Relaxed crystal structures

Cu2Fe2WS5 (Cmcm), relaxed in r2SCAN+rVV10:
{"group": "Cmcm", "cell": {"a": 3.44, "b": 6.18, "c": 30.756}, "sites": [["Cu", "8f", 0, 0.0257, 0.1303], ["Fe", "8f", 0, 0.3264, 0.5297], ["W", "4c", 0, 0.692, 0.25], ["S", "4a", 0, 0, 0], ["S", "8f", 0, 0.0237, 0.2033], ["S", "8f", 0, 0.302, 0.6014]]}

Cu2Fe2WS5 (P1), relaxed in r2SCAN+rVV10:
{"group": "P1", "cell": {"a": 6.404, "b": 6.408, "c": 19.152, "alpha": 90.23, "beta": 90.22, "gamma": 119.58}, "sites": [["Cu", "1a", 0, 0, 0], ["Cu", "1a", 0.0121, 0.911, 0.7143], ["Cu", "1a", 0.3207, 0.9011, 0.9495], ["Cu", "1a", 0.5881, 0.2017, 0.7156], ["Cu", "1a", 0.6386, 0.274, 0.2336], ["Cu", "1a", 0.6533, 0.5889, 0.9507], ["Cu", "1a", 0.9627, 0.9513, 0.2215], ["Cu", "1a", 0.9794, 0.3925, 0.9574], ["Fe", "1a", 0.0879, 0.6958, 0.828], ["Fe", "1a", 0.2493, 0.2069, 0.1155], ["Fe", "1a", 0.2799, 0.5982, 0.2711], ["Fe", "1a", 0.2964, 0.6209, 0.6821], ["Fe", "1a", 0.3018, 0.1446, 0.8295], ["Fe", "1a", 0.538, 0.9186, 0.8288], ["Fe", "1a", 0.6787, 0.9061, 0.1116], ["Fe", "1a", 0.9543, 0.7029, 0.112], ["W", "1a", 0.4678, 0.4588, 0.475], ["W", "1a", 0.4707, 0.9631, 0.4756], ["W", "1a", 0.966, 0.4615, 0.4757], ["W", "1a", 0.9684, 0.9616, 0.4752], ["S", "1a", 0.2965, 0.2836, 0.7222], ["S", "1a", 0.2988, 0.6261, 0.3939], ["S", "1a", 0.3002, 0.1234, 0.3945], ["S", "1a", 0.303, 0.6287, 0.5571], ["S", "1a", 0.3037, 0.1282, 0.5559], ["S", "1a", 0.3045, 0.2878, 0.2313], ["S", "1a", 0.3084, 0.5679, 0.8935], ["S", "1a", 0.3234, 0.9244, 0.0649], ["S", "1a", 0.5821, 0.5436, 0.0645], ["S", "1a", 0.609, 0.9218, 0.229], ["S", "1a", 0.6287, 0.2448, 0.9003], ["S", "1a", 0.6551, 0.9007, 0.719], ["S", "1a", 0.7979, 0.6263, 0.3943], ["S", "1a", 0.8008, 0.6308, 0.5563], ["S", "1a", 0.8019, 0.1294, 0.3944], ["S", "1a", 0.8055, 0.1326, 0.5565], ["S", "1a", 0.9334, 0.9102, 0.8864], ["S", "1a", 0.9412, 0.5434, 0.7219], ["S", "1a", 0.9589, 0.276, 0.0671], ["S", "1a", 0.9715, 0.6111, 0.2251]]}

Cu2Fe2WS5 (P1), relaxed in r2SCAN+rVV10:
{"group": "P1", "cell": {"a": 5.423, "b": 8.437, "c": 20.422, "alpha": 88.98, "beta": 89.72, "gamma": 71.33}, "sites": [["Cu", "1a", 0, 0, 0], ["Cu", "1a", 0.0012, 0.0183, 0.8636], ["Cu", "1a", 0.14, 0.6722, 0.9959], ["Cu", "1a", 0.1658, 0.6771, 0.8631], ["Cu", "1a", 0.2823, 0.2746, 0.8971], ["Cu", "1a", 0.4404, 0.0451, 0.9834], ["Cu", "1a", 0.5001, 0.9927, 0.1474], ["Cu", "1a", 0.6351, 0.6241, 0.9834], ["Cu", "1a", 0.6611, 0.6668, 0.1458], ["Cu", "1a", 0.6623, 0.4231, 0.8908], ["Fe", "1a", 0.007, 0.9905, 0.1361], ["Fe", "1a", 0.1651, 0.6701, 0.1352], ["Fe", "1a", 0.1784, 0.6905, 0.7276], ["Fe", "1a", 0.3499, 0.3259, 0.1338], ["Fe", "1a", 0.3734, 0.3433, 0.7237], ["Fe", "1a", 0.515, 0.0392, 0.7247], ["Fe", "1a", 0.683, 0.6896, 0.7271], ["Fe", "1a", 0.8454, 0.3347, 0.1326], ["Fe", "1a", 0.8601, 0.3399, 0.7265], ["Fe", "1a", 0.9997, 0.0363, 0.7257], ["W", "1a", 0.0741, 0.2103, 0.4301], ["W", "1a", 0.2765, 0.8104, 0.4301], ["W", "1a", 0.4749, 0.4103, 0.4303], ["W", "1a", 0.6755, 0.0105, 0.4303], ["W", "1a", 0.8763, 0.6102, 0.4302], ["S", "1a", 0.0098, 0.0134, 0.3535], ["S", "1a", 0.0107, 0.0065, 0.5068], ["S", "1a", 0.0184, 0.5218, 0.6667], ["S", "1a", 0.0229, 0.4914, 0.1968], ["S", "1a", 0.1774, 0.159, 0.0718], ["S", "1a", 0.193, 0.1828, 0.7995], ["S", "1a", 0.2112, 0.6074, 0.5069], ["S", "1a", 0.2105, 0.6137, 0.3536], ["S", "1a", 0.3205, 0.8259, 0.2057], ["S", "1a", 0.3342, 0.8394, 0.9323], ["S", "1a", 0.3471, 0.8621, 0.6671], ["S", "1a", 0.4076, 0.2069, 0.5066], ["S", "1a", 0.4082, 0.2138, 0.3536], ["S", "1a", 0.4987, 0.5061, 0.0711], ["S", "1a", 0.5161, 0.5208, 0.7909], ["S", "1a", 0.6117, 0.8067, 0.5069], ["S", "1a", 0.6118, 0.8136, 0.3537], ["S", "1a", 0.6893, 0.1648, 0.1973], ["S", "1a", 0.691, 0.173, 0.9326], ["S", "1a", 0.6907, 0.1936, 0.6514], ["S", "1a", 0.8083, 0.4138, 0.3536], ["S", "1a", 0.8098, 0.4071, 0.5069], ["S", "1a", 0.8275, 0.8347, 0.0678], ["S", "1a", 0.8483, 0.8561, 0.7914], ["S", "1a", 0.9967, 0.5123, 0.9256]]}

Cu2Fe2WS5 (P-1), relaxed in r2SCAN+rVV10:
{"group": "P-1", "cell": {"a": 6.363, "b": 6.347, "c": 39.812, "alpha": 92.25, "beta": 85.16, "gamma": 119.89}, "sites": [["Cu", "2i", -0.1334, 0.0797, 0.0118], ["Cu", "2i", 0.5825, 0.2036, -0.0122], ["Cu", "2i", 1.0118, 0.4951, -0.0297], ["Cu", "2i", 0.6998, 0.6268, 0.0114], ["S", "2i", 0.2747, -0.1842, 0.067], ["S", "2i", -0.0248, 0.1789, 0.0661], ["S", "2i", 0.6391, 0.4863, 0.0659], ["Cu", "2i", 0.6233, -0.1699, 0.0809], ["Fe", "2i", -0.0607, 0.4845, 0.0925], ["Fe", "2i", 0.3107, 0.1587, 0.0416], ["S", "2i", 0.6195, -0.1424, 0.1397], ["S", "2i", -0.045, 0.5344, 0.1482], ["S", "2i", 0.2869, 0.1967, 0.1412], ["Cu", "2i", -0.0564, -0.1214, 0.162], ["Fe", "2i", 0.2884, 0.5262, 0.1603], ["Fe", "2i", 0.5982, 0.1827, 0.1587], ["S", "2i", -0.0885, -0.1332, 0.2207], ["S", "2i", 0.2526, 0.5342, 0.218], ["S", "2i", 0.5829, 0.201, 0.2197], ["Cu", "2i", 0.2384, -0.1382, 0.2406], ["Fe", "2i", -0.0875, 0.212, 0.2395], ["Fe", "2i", 0.5665, 0.5348, 0.2411], ["Fe", "2i", -0.1114, -0.1098, 0.28], ["Cu", "2i", 0.2253, 0.5661, 0.2864], ["Fe", "2i", 0.5487, 0.2173, 0.2792], ["S", "2i", 0.2078, -0.1007, 0.3006], ["S", "2i", -0.127, 0.2252, 0.2977], ["S", "2i", 0.5542, 0.5562, 0.2993], ["S", "2i", 0.398, 0.1702, 0.382], ["S", "2i", 0.898, 0.1691, 0.3822], ["S", "2i", 0.3968, 0.6703, 0.3821], ["S", "2i", 0.8967, 0.6687, 0.382], ["W", "2i", 0.2097, 0.3356, 0.4214], ["W", "2i", 0.7094, 0.335, 0.4214], ["W", "2i", 0.2089, 0.8355, 0.4213], ["W", "2i", 0.709, 0.8348, 0.4213], ["S", "2i", 0.3551, 0.1679, 0.4607], ["S", "2i", 0.8552, 0.1675, 0.4607], ["S", "2i", 0.3547, 0.6681, 0.4607], ["S", "2i", 0.8547, 0.6675, 0.4607]]}

Cu2Fe2WS5 (P-1), relaxed in r2SCAN+rVV10:
{"group": "P-1", "cell": {"a": 6.42, "b": 6.412, "c": 38.511, "alpha": 88.93, "beta": 93.85, "gamma": 119.94}, "sites": [["Cu", "2i", 0.6823, 0.0054, 0.0178], ["S", "2i", 0.3408, 0.0086, 0.0408], ["S", "2i", 0.0173, 0.3517, 0.0421], ["S", "2i", 0.6735, 0.6626, 0.0424], ["Cu", "2i", 0.0161, 0.0079, 0.0613], ["Fe", "2i", 0.3593, 0.6845, 0.063], ["Fe", "2i", 0.687, 0.3365, 0.0636], ["Cu", "2i", 0.3512, 0.0238, 0.1066], ["Fe", "2i", 0.029, 0.3458, 0.1028], ["Fe", "2i", 0.6864, 0.6795, 0.1029], ["S", "2i", 0.0207, 0.0107, 0.1266], ["S", "2i", 0.3666, 0.6861, 0.1252], ["S", "2i", 0.7121, 0.3561, 0.1238], ["Cu", "2i", 0.4075, 0.3648, 0.1504], ["Cu", "2i", 0.0394, 0.0031, 0.1854], ["Cu", "2i", 0.4044, 0.718, 0.1846], ["S", "2i", 0.7432, 0.0476, 0.2112], ["S", "2i", 0.0826, 0.6959, 0.2119], ["S", "2i", 0.4042, 0.3541, 0.2081], ["Cu", "2i", 0.7403, 0.6967, 0.2301], ["Fe", "2i", 0.4144, 0.0383, 0.2365], ["Fe", "2i", 0.0987, 0.3625, 0.2357], ["Cu", "2i", 0.4057, 0.3317, 0.2876], ["Fe", "2i", 0.7478, 0.0149, 0.2728], ["Fe", "2i", 0.0799, 0.68, 0.2729], ["S", "2i", 0.4219, -0.0032, 0.2955], ["S", "2i", 0.0747, 0.3477, 0.295], ["S", "2i", 0.7522, 0.6797, 0.2904], ["S", "2i", 0.2771, 0.1524, 0.3787], ["S", "2i", 0.7778, 0.1524, 0.3787], ["S", "2i", 0.2778, 0.6525, 0.3787], ["S", "2i", 0.7774, 0.6518, 0.3789], ["W", "2i", 0.1294, 0.3239, 0.4191], ["W", "2i", 0.6292, 0.3234, 0.4191], ["W", "2i", 0.1295, 0.8237, 0.4191], ["W", "2i", 0.6295, 0.8238, 0.4191], ["S", "2i", 0.3146, 0.1618, 0.4594], ["S", "2i", 0.8149, 0.1619, 0.4594], ["S", "2i", 0.3149, 0.662, 0.4594], ["S", "2i", 0.8148, 0.6617, 0.4595]]}

Cu2Fe2WS5 (P21/c), relaxed in r2SCAN+rVV10:
{"group": "P2_1/c", "cell": {"a": 6.419, "b": 37.547, "c": 6.417, "beta": 119.28}, "sites": [["Cu", "4e", 0.0575, 0.1498, 0.3889], ["Cu", "4e", 0.3296, 0.6473, 0.4911], ["Cu", "4e", 0.3364, 0.5652, 0.1781], ["Cu", "4e", 0.351, 0.1069, 0.3505], ["Fe", "4e", 0.0111, 0.0634, 0.0077], ["Fe", "4e", 0.012, 0.1023, 0.6877], ["Fe", "4e", 0.3227, 0.0214, 0.0058], ["Fe", "4e", 0.3252, 0.0604, 0.683], ["W", "4e", 0.2214, 0.7498, 0.7184], ["W", "4e", 0.2799, 0.2495, 0.7792], ["S", "4e", 0.0252, 0.5377, 0.8432], ["S", "4e", 0.0071, 0.1247, 0.0164], ["S", "4e", 0.1093, 0.2088, 0.4419], ["S", "4e", 0.1132, 0.2091, 0.9474], ["S", "4e", 0.3073, 0.626, 0.145], ["S", "4e", 0.331, 0.5402, 0.499], ["S", "4e", 0.3335, 0.0424, 0.3456], ["S", "4e", 0.3848, 0.7081, 0.5479], ["S", "4e", 0.3592, 0.1215, 0.702], ["S", "4e", 0.3896, 0.7093, 0.0515]]}
